Relaxed surfaces of WS2 (R3m)

Miller indices refer to the conventional cell with roughly a = 3.1 Å, c = 17.9 Å. A slab's termination, or an adsorbate's site, needn't be the most stable one. Unless it was free, the lattice is the bulk crystal's, which may come from another functional.

A (0001) slab (4 S and 2 W atoms), relaxed in r2SCAN+rVV10 with the first 2 atoms held:
6
Lattice="3.1718 0 0 -1.5859 2.7468 0 0 0 24.1012" pbc="T T F"
S 0 0 10.493
S 0 1.831 13.608
S 0 0 7.37
W 0 1.831 8.931
W 1.586 0.916 15.169
S 0 1.831 16.731

A (11-20) slab (20 S and 10 W atoms), relaxed in r2SCAN+rVV10:
30
Lattice="5.4937 0 0 1.8312 6.2378 0 0 0 29.0129" pbc="T T F"
S 3.707 1.589 7.269
S 5.558 4.667 7.262
W 5.312 0.015 7.642
W 2.687 0.003 8.855
S 0.966 1.624 8.99
S 2.796 4.627 8.974
S 3.66 1.522 10.508
S 5.491 4.712 10.5
W 1.876 6.236 10.536
S 0.917 1.559 12.14
S 2.749 4.667 12.134
W 4.573 6.232 12.129
S 3.662 1.555 13.707
S 5.493 4.668 13.705
W 1.831 6.23 13.718
S 0.916 1.555 15.306
S 2.746 4.668 15.308
W 4.578 6.23 15.295
S 3.663 1.559 16.873
S 5.495 4.667 16.879
W 7.32 6.232 16.884
S 0.913 1.522 18.505
S 2.744 4.712 18.513
W 4.623 6.236 18.477
S 3.713 1.624 20.023
S 5.543 4.627 20.039
W 5.434 0.003 20.158
W 2.565 0.015 21.371
S 0.96 1.589 21.744
S 2.812 4.667 21.751

A (0 1 -1 11) slab (20 S and 10 W atoms), relaxed in r2SCAN+rVV10 with the first 12 atoms held:
30
Lattice="3.1718 0 0 1.5859 11.8469 0 0 0 28.9658" pbc="T T F"
S 3.172 7.304 11.709
W 3.172 9.682 12.072
S 1.586 11.283 12.918
S 1.586 4.968 13.155
W 1.586 7.347 13.518
S 3.172 8.948 14.364
S 3.172 2.633 14.602
W 3.172 5.012 14.965
S 1.586 6.613 15.811
S 1.586 0.298 16.048
W 1.586 2.677 16.411
S 3.172 4.278 17.257
S 3.172 2.546 7.355
S 1.586 6.46 7.713
W 3.172 4.788 7.972
S 1.586 0.145 8.808
W 1.586 2.513 9.206
S 3.172 4.149 10.137
S 1.586 9.638 10.26
W 3.172 0.169 10.626
S 1.586 1.756 11.492
S 1.586 9.814 17.465
W 3.172 0.338 17.858
S 1.586 1.941 18.706
S 3.172 7.398 18.846
W 3.172 9.841 19.269
S 1.586 11.425 20.144
W 1.586 7.509 20.624
S 1.586 5.647 21.635
S 3.172 9.006 21.609

A (1 0 -1 10) slab (20 S and 10 W atoms), relaxed in r2SCAN+rVV10 with the first 12 atoms held:
30
Lattice="3.1718 0 0 0 11.079 0 0 0 29.6937" pbc="T T F"
S 1.586 0.123 12.01
W 1.586 8.809 12.27
S 0 7.173 13.044
S 0 2.393 13.556
W 0 0 13.816
S 1.586 9.443 14.591
S 1.586 4.663 15.103
W 1.586 2.27 15.363
S 0 0.634 16.138
S 0 6.933 16.649
W 0 4.54 16.909
S 1.586 2.904 17.684
S 0 4.268 7.372
S 1.586 0.344 7.604
W 0 2.007 7.917
S 1.586 6.624 8.909
W 1.586 4.241 9.224
S 0 2.575 10.101
S 0 8.928 10.458
W 0 6.535 10.725
S 1.586 4.918 11.533
S 1.586 9.196 18.177
W 1.586 6.809 18.458
S 0 5.17 19.235
S 0 0.462 19.673
W 0 9.081 19.978
S 1.586 7.458 20.778
W 1.586 0.266 21.445
S 0 9.801 22.356
S 1.586 2.071 22.552
